Relaxed structures: P63/mmc InGaO3(0001) on R-3 CaPtF6(01-12)

6 cells of InGaO3(0001) on 2 of CaPtF6(01-12), with [01-10] along [01-1-1]; the film is strained by +1.7% and +0.4% in the plane and −0.9% along its normal. The learned potential PET-MAD placed the film on the substrate, for up to three pairs of terminations. DFT then relaxed up to 6 Å on each side of the interface, with the rest of the substrate held and the rest of the film rigid, and the same atoms of each slab alone.

The interface (10 Ca, 60 F, 18 Ga, 18 In, 54 O and 10 Pt atoms), relaxed in r2SCAN+rVV10:
170
Lattice="0 5.7775 0 -10.1351 0 0 0 0 51.2" pbc="T T F"
F -6.671 0.218 6.591
F -1.604 0.218 6.591
F -8.251 3.914 7.608
F -3.183 3.914 7.608
F -9.07 0.809 7.659
F -4.002 0.809 7.659
Pt -7.51 5.602 8.255
Pt -2.443 5.602 8.255
Ca -9.995 2.684 8.383
Ca -4.927 2.684 8.383
F -5.953 4.605 8.837
F -0.885 4.605 8.837
F -6.787 1.51 8.898
F -1.72 1.51 8.898
F -8.353 5.184 9.994
F -3.285 5.184 9.994
F -9.25 2.327 10.416
F -4.182 2.327 10.416
F -6.614 2.965 11.449
F -1.546 2.965 11.449
F -5.777 0.303 11.489
F -0.709 0.303 11.489
Pt -5.067 1.999 12.115
Pt 0 1.999 12.115
Ca -7.601 4.888 12.115
Ca -2.534 4.888 12.115
F -9.427 3.704 12.734
F -4.359 3.704 12.734
F -8.571 1.044 12.775
F -3.504 1.044 12.775
F -5.923 1.666 13.833
F -0.856 1.666 13.833
F -6.746 4.555 14.183
F -1.678 4.555 14.183
F -9.165 5.176 15.24
F -4.098 5.176 15.24
F -8.31 2.516 15.281
F -3.242 2.516 15.281
Ca -5.067 1.333 15.9
Ca 0 1.333 15.9
Pt -7.601 4.221 15.9
Pt -2.534 4.221 15.9
F -6.893 0.149 16.518
F -1.825 0.149 16.518
F -6.037 3.267 16.559
F -0.97 3.267 16.559
F -8.457 3.888 17.617
F -3.389 3.888 17.617
F -9.279 1 17.967
F -4.212 1 17.967
F -6.631 1.621 19.025
F -1.564 1.621 19.025
F -5.776 4.739 19.065
F -0.708 4.739 19.065
Ca -7.614 3.55 19.609
Pt -5.067 0.663 19.671
Pt -0.003 0.659 19.682
Ca -2.521 3.546 19.738
F -9.411 2.346 20.308
F -4.364 2.363 20.292
F -3.504 5.492 20.312
F -8.602 5.466 20.368
F -5.91 0.322 21.377
F -0.809 0.301 21.409
F -6.959 3.385 21.688
F -1.607 3.084 21.804
F -7.945 1.121 22.947
F -3.304 1.246 22.939
F -3.838 4.045 22.894
F -9.23 3.583 23.182
Ca -9.854 5.734 23.407
Ca -5.115 0.053 23.474
Pt -7.439 2.914 23.486
Pt -2.435 2.87 23.546
F -5.631 2.294 23.651
F -6.996 4.705 24.032
F -0.927 1.778 24.134
F -1.463 4.453 24.076
F -3.424 2.712 25.259
F -7.793 2.525 25.371
O -9.222 0.275 25.636
O -5.687 0.563 25.677
O -2.429 0.301 25.837
Ga -7.481 0.765 26.26
Ga -0.747 0.498 26.431
Ga -4.008 0.985 26.361
O -7.479 1.2 28.023
O -0.675 1.2 28.095
O -4.086 1.296 28.132
O -9.163 4.21 28.182
O -5.769 4.209 28.183
O -2.363 4.21 28.227
In -7.458 3.248 29.088
In -0.692 3.241 29.136
In -4.079 3.269 29.137
In -9.136 0.27 29.295
In -5.778 0.282 29.258
In -2.386 0.277 29.309
O -9.132 2.224 30.187
O -5.789 2.221 30.188
O -2.378 2.221 30.204
O -7.451 5.144 30.26
O -0.689 5.148 30.277
O -4.089 5.16 30.264
O -9.144 0.295 32.172
O -5.766 0.295 32.172
O -2.388 0.295 32.172
Ga -9.144 2.23 32.173
Ga -5.766 2.23 32.173
Ga -2.388 2.23 32.173
O -7.455 3.184 32.172
O -4.077 3.184 32.172
O -0.699 3.184 32.172
Ga -7.455 5.119 32.173
Ga -4.077 5.119 32.173
Ga -0.698 5.119 32.173
O -9.144 2.238 34.119
O -5.766 2.238 34.119
O -2.387 2.238 34.119
O -7.455 5.127 34.119
O -4.077 5.127 34.119
O -0.698 5.127 34.119
In -9.144 0.308 35.153
In -5.766 0.308 35.153
In -2.387 0.308 35.153
In -7.455 3.197 35.153
In -4.077 3.197 35.153
In -0.698 3.197 35.153
O -7.455 1.266 36.187
O -4.077 1.266 36.187
O -0.698 1.266 36.187
O -9.144 4.155 36.187
O -5.766 4.155 36.187
O -2.387 4.155 36.187
O -9.144 0.321 38.134
O -5.766 0.321 38.134
O -2.387 0.321 38.134
Ga -7.455 1.274 38.133
Ga -4.077 1.274 38.133
Ga -0.698 1.274 38.133
O -7.455 3.209 38.134
O -4.077 3.209 38.134
O -0.698 3.209 38.134
Ga -9.144 4.163 38.133
Ga -5.766 4.163 38.133
Ga -2.387 4.163 38.133
O -9.143 4.134 40.044
O -5.765 4.134 40.044
O -2.386 4.134 40.044
O -7.454 1.286 40.114
O -4.076 1.286 40.114
O -0.697 1.286 40.114
In -7.454 3.234 41.034
In -4.075 3.234 41.034
In -0.697 3.234 41.034
In -9.143 0.255 41.177
In -5.765 0.255 41.177
In -2.386 0.255 41.177
O -7.454 5.083 42.116
O -4.075 5.083 42.116
O -0.697 5.083 42.116
O -9.142 2.277 42.215
O -5.764 2.277 42.215
O -2.385 2.277 42.215
Ga -9.145 2.599 44.006
Ga -5.767 2.599 44.006
Ga -2.388 2.599 44.006
O -7.456 2.66 44.678
O -4.078 2.66 44.678
O -0.699 2.66 44.678

The strained slab of P63/mmc InGaO3(0001) alone (18 Ga, 18 In and 54 O atoms), relaxed in r2SCAN+rVV10:
90
Lattice="0 5.7775 0 -10.1351 0 0 0 0 33.6" pbc="T T F"
O -9.128 0.73 7.302
O -5.749 0.73 7.302
O -2.371 0.73 7.302
Ga -7.439 0.79 7.967
Ga -4.06 0.789 7.967
Ga -0.682 0.789 7.967
O -7.438 1.156 9.743
O -4.06 1.156 9.743
O -0.681 1.156 9.743
O -9.127 4.133 9.831
O -5.749 4.133 9.831
O -2.37 4.133 9.831
In -7.438 3.178 10.775
In -4.059 3.178 10.775
In -0.681 3.178 10.775
In -9.127 0.2 10.927
In -5.749 0.2 10.927
In -2.37 0.2 10.927
O -9.127 2.148 11.841
O -5.749 2.148 11.841
O -2.37 2.148 11.841
O -7.438 5.073 11.912
O -4.06 5.073 11.912
O -0.681 5.073 11.912
O -9.127 0.218 13.82
O -5.748 0.218 13.82
O -2.37 0.218 13.82
Ga -9.127 2.153 13.82
Ga -5.748 2.153 13.82
Ga -2.37 2.153 13.82
O -7.438 3.107 13.82
O -4.059 3.107 13.82
O -0.681 3.107 13.82
Ga -7.438 5.042 13.82
Ga -4.059 5.042 13.82
Ga -0.681 5.042 13.82
O -9.126 2.161 15.767
O -5.748 2.161 15.767
O -2.37 2.161 15.767
O -7.437 5.05 15.767
O -4.059 5.05 15.767
O -0.68 5.05 15.767
In -9.127 0.231 16.8
In -5.748 0.231 16.8
In -2.37 0.231 16.8
In -7.437 3.119 16.8
In -4.059 3.119 16.8
In -0.681 3.119 16.8
O -7.437 1.189 17.834
O -4.059 1.189 17.834
O -0.68 1.189 17.834
O -9.126 4.078 17.834
O -5.748 4.078 17.834
O -2.37 4.078 17.834
O -9.126 0.243 19.781
O -5.748 0.243 19.781
O -2.37 0.243 19.781
Ga -7.437 1.197 19.78
Ga -4.059 1.197 19.78
Ga -0.68 1.197 19.78
O -7.437 3.132 19.781
O -4.059 3.132 19.781
O -0.68 3.132 19.781
Ga -9.126 4.086 19.78
Ga -5.748 4.086 19.78
Ga -2.37 4.086 19.78
O -9.125 4.056 21.691
O -5.747 4.056 21.691
O -2.369 4.056 21.691
O -7.436 1.209 21.761
O -4.058 1.209 21.761
O -0.68 1.209 21.761
In -7.436 3.156 22.681
In -4.058 3.156 22.681
In -0.679 3.156 22.681
In -9.125 0.178 22.824
In -5.747 0.178 22.824
In -2.369 0.178 22.824
O -7.436 5.006 23.763
O -4.058 5.006 23.763
O -0.679 5.006 23.763
O -9.124 2.2 23.862
O -5.746 2.2 23.862
O -2.368 2.2 23.862
Ga -9.127 2.521 25.653
Ga -5.749 2.521 25.653
Ga -2.371 2.521 25.653
O -7.438 2.583 26.325
O -4.06 2.583 26.325
O -0.681 2.583 26.325
